Crystal record: Cs2FeF5 (P4/mmm)

This crystal was derived from Cs2CoF5 (P4/mmm; itself a constructed crystal) by replacing Co by Fe.

Method
Our DFT code relaxed the cell in r2SCAN, with our DFT code's soft PAW datasets, plane waves to 500 eV, Gaussian smearing of 0.1 eV. That geometry also served for the hybrid HSE06 (our DFT code). A copy was also relaxed with PBEsol (our DFT code).

Computing times, on virtual CPUs of a shared AMD EPYC server
Method | k-points | One run
r2SCAN (our DFT code) | 5×5×5 | 94 s on 2 CPUs
r2SCAN (VASP) | 5×5×5 | not given
PBEsol (our DFT code) | 5×5×5 | 61 s on 1 CPU
MS1 (VASP) | 5×5×5 | not given
r2SCAN+rVV10 (our DFT code) | 5×5×5 | 48 s on 2 CPUs
HSE06 (our DFT code) | 5×5×5 | 56 s on 16 CPUs
HSE06 (VASP) | 3×3×3 | not given
PBEsol+DMFT (w2dynamics) | 8×6×6 | not given
One run is the wall time to compute the 16-atom cell from scratch, at fixed geometry with those k-points, plus any analysis of its bands, orbitals and charges, which differs between methods. DMFT's k-points and times are for primitive cells, which can have fewer atoms, and one run covers its bands and all the iterations of its loop.

Bulk Cs2FeF5 was computed with one antiparallel order, which can lower its symmetry. At its relaxed geometry under PBEsol, the parallel order ends about 95 meV per magnetic atom higher, and no other order was tried.

Structure
data_Cs2FeF5
_symmetry_space_group_name_H-M 'P4/mmm'
_symmetry_Int_Tables_number 123
_cell_length_a 6.585
_cell_length_b 6.585
_cell_length_c 4.028
_cell_angle_alpha 90
_cell_angle_beta 90
_cell_angle_gamma 90
loop_
_atom_site_label
_atom_site_fract_x
_atom_site_fract_y
_atom_site_fract_z
F1 0 0 0.5
F2 0.2056 0.2056 0
Fe1 0 0 0
Cs1 0 0.5 0.5

Fe has 6 F at 1.92 to 2.01 Å.

Properties
Property | Method and value
Band gap (eV) | r2SCAN gives 2.43, HSE06 gives 4.90, PBEsol gives 1.18
Formation energy (eV/atom) | r2SCAN gives −2.902, PBEsol gives −2.560
Volume per atom (Å³) | r2SCAN gives 21.83, PBEsol gives 21.35
Bulk modulus (GPa) | PBEsol gives 24
Shear modulus (GPa) | PBEsol gives 13
Debye temperature from elasticity (K) | PBEsol gives 215

In r2SCAN the gap is nearly direct; the valence edge is mainly F p and Fe d; the conduction edge is mainly Fe d. Dynamical mean-field theory (PBEsol+DMFT in w2dynamics; U = 7.2 eV and J = 0.82 eV on Fe d; a static U of 12 eV on F p) describes the paramagnet at 600 K. Such results depend on U and J. The paramagnet is an insulator, but the Monte Carlo doesn't settle the size of its gap. It has unscreened d moments of up to 4.8 μB.

Stability
At 0 K, PBEsol finds no imaginary vibration at the zone centre.